Relaxed crystal structures

AgNiCo4S8 (F-43m), relaxed in r2SCAN:
{"group": "F-43m", "cell": {"a": 9.554}, "sites": [["Ag", "4a", 0, 0, 0], ["Ni", "4c", 0.25, 0.25, 0.25], ["Co", "16e", 0.6261, 0.6261, 0.6261], ["S", "16e", 0.3856, 0.3856, 0.3856], ["S", "16e", 0.8567, 0.8567, 0.8567]]}

NiCoRh4O8 (F-43m), relaxed in r2SCAN:
{"group": "F-43m", "cell": {"a": 8.497}, "sites": [["Co", "4a", 0, 0, 0], ["Ni", "4c", 0.25, 0.25, 0.25], ["Rh", "16e", 0.625, 0.625, 0.625], ["O", "16e", 0.3842, 0.3842, 0.3842], ["O", "16e", 0.866, 0.866, 0.866]]}

Sr4NiOsO8 (Cmmm), relaxed in r2SCAN:
{"group": "Cmmm", "cell": {"a": 5.462, "b": 12.756, "c": 5.469}, "sites": [["Sr", "4i", 0, 0.3514, 0], ["Sr", "4j", 0, 0.1463, 0.5], ["Ni", "2a", 0, 0, 0], ["Os", "2c", 0.5, 0, 0.5], ["O", "4i", 0, 0.164, 0], ["O", "4j", 0, 0.3416, 0.5], ["O", "8o", 0.2559, 0, 0.2578]]}

Sr4NiWO8 (Cmmm), relaxed in r2SCAN:
{"group": "Cmmm", "cell": {"a": 5.511, "b": 12.751, "c": 5.504}, "sites": [["Sr", "4i", 0, 0.3518, 0], ["Sr", "4j", 0, 0.1449, 0.5], ["Ni", "2a", 0, 0, 0], ["W", "2c", 0.5, 0, 0.5], ["O", "4i", 0, 0.1656, 0], ["O", "4j", 0, 0.3444, 0.5], ["O", "8o", 0.2568, 0, 0.2593]]}

MgNiW4N8 (P2/m), relaxed in r2SCAN:
{"group": "P2/m", "cell": {"a": 5, "b": 2.897, "c": 10.411, "beta": 97.78}, "sites": [["Ni", "1a", 0, 0, 0], ["Mg", "1g", 0.5, 0, 0.5], ["W", "2m", 0.0765, 0, 0.2537], ["W", "2n", 0.575, 0.5, 0.2262], ["N", "2m", 0.7366, 0, 0.1189], ["N", "2n", 0.1976, 0.5, 0.1229], ["N", "2m", 0.7615, 0, 0.3524], ["N", "2n", 0.2888, 0.5, 0.3645]]}

CuNiSc4S8 (F-43m), relaxed in r2SCAN:
{"group": "F-43m", "cell": {"a": 10.398}, "sites": [["Cu", "4a", 0, 0, 0], ["Ni", "4c", 0.25, 0.25, 0.25], ["Sc", "16e", 0.6263, 0.6263, 0.6263], ["S", "16e", 0.3775, 0.3775, 0.3775], ["S", "16e", 0.8721, 0.8721, 0.8721]]}

KNiCr4S8 (C2/m), relaxed in r2SCAN:
{"group": "C2/m", "cell": {"a": 17.68, "b": 3.481, "c": 8.568, "beta": 105.65}, "sites": [["K", "2a", 0, 0, 0], ["Ni", "2d", 0, 0.5, 0.5], ["Cr", "4i", 0.1589, 0, 0.481], ["Cr", "4i", 0.2956, 0.5, 0.162], ["S", "4i", 0.0819, 0.5, 0.3331], ["S", "4i", 0.0739, 0, 0.6476], ["S", "4i", 0.2604, 0, 0.3388], ["S", "4i", 0.1664, 0.5, -0.0131]]}

ScNiPd4Pt8 (P-1), relaxed in r2SCAN:
{"group": "P-1", "cell": {"a": 6.23, "b": 6.224, "c": 6.186, "alpha": 72.59, "beta": 72.29, "gamma": 72.25}, "sites": [["Sc", "1a", 0, 0, 0], ["Ni", "1h", 0.5, 0.5, 0.5], ["Pd", "2i", 0.3564, 0.9268, 0.2169], ["Pd", "2i", 0.0755, 0.7842, 0.6415], ["Pt", "2i", 0.7806, 0.6401, 0.0789], ["Pt", "2i", 0.7113, 0.8602, 0.4271], ["Pt", "2i", 0.4309, 0.7125, 0.8596], ["Pt", "2i", 0.1374, 0.5709, 0.2854]]}

NiPd4Pt8Al (Amm2), relaxed in r2SCAN:
{"group": "Amm2", "cell": {"a": 3.895, "b": 3.903, "c": 27.189}, "sites": [["Al", "2a", 0, 0, 0], ["Pt", "2b", 0.5, 0, 0.5009], ["Pt", "2b", 0.5, 0, 0.071], ["Pt", "2a", 0, 0, 0.5708], ["Ni", "2a", 0, 0, 0.1429], ["Pd", "2b", 0.5, 0, 0.6406], ["Pt", "2b", 0.5, 0, 0.2101], ["Pt", "2a", 0, 0, 0.7107], ["Pd", "2a", 0, 0, 0.2838], ["Pt", "2b", 0.5, 0, 0.7836], ["Pd", "2b", 0.5, 0, 0.3578], ["Pd", "2a", 0, 0, 0.856], ["Pt", "2a", 0, 0, 0.4311], ["Pt", "2b", 0.5, 0, 0.9307]]}

NiPd4Pt8Al (R-3m), relaxed in r2SCAN:
{"group": "R-3m", "cell": {"a": 5.514, "c": 47.153}, "sites": [["Pt", "3a", 0, 0, 0], ["Pt", "9e", 0.5, 0, 0], ["Al", "6c", 0, 0, 0.2848], ["Pt", "18h", 0.4984, 0.5016, 0.2848], ["Ni", "6c", 0, 0, 0.4284], ["Pt", "18h", 0.4988, 0.5012, 0.4284], ["Pd", "6c", 0, 0, 0.1435], ["Pd", "18h", 0.4982, 0.5018, 0.1422]]}

NiPd4Pt8Al (P4/mbm), relaxed in r2SCAN:
{"group": "P4/mbm", "cell": {"a": 5.503, "c": 27.325}, "sites": [["Pt", "4g", 0.3152, 0.8152, 0], ["Al", "4f", 0, 0.5, 0.0771], ["Pt", "4e", 0, 0, 0.0697], ["Pt", "8k", 0.2461, 0.7461, 0.1421], ["Ni", "4f", 0, 0.5, 0.2142], ["Pd", "4e", 0, 0, 0.2119], ["Pt", "8k", 0.2494, 0.7494, 0.2815], ["Pd", "4f", 0, 0.5, 0.3549], ["Pt", "4e", 0, 0, 0.3547], ["Pd", "8k", 0.2498, 0.7498, 0.4274], ["Pt", "2b", 0, 0, 0.5], ["Pt", "2c", 0, 0.5, 0.5]]}
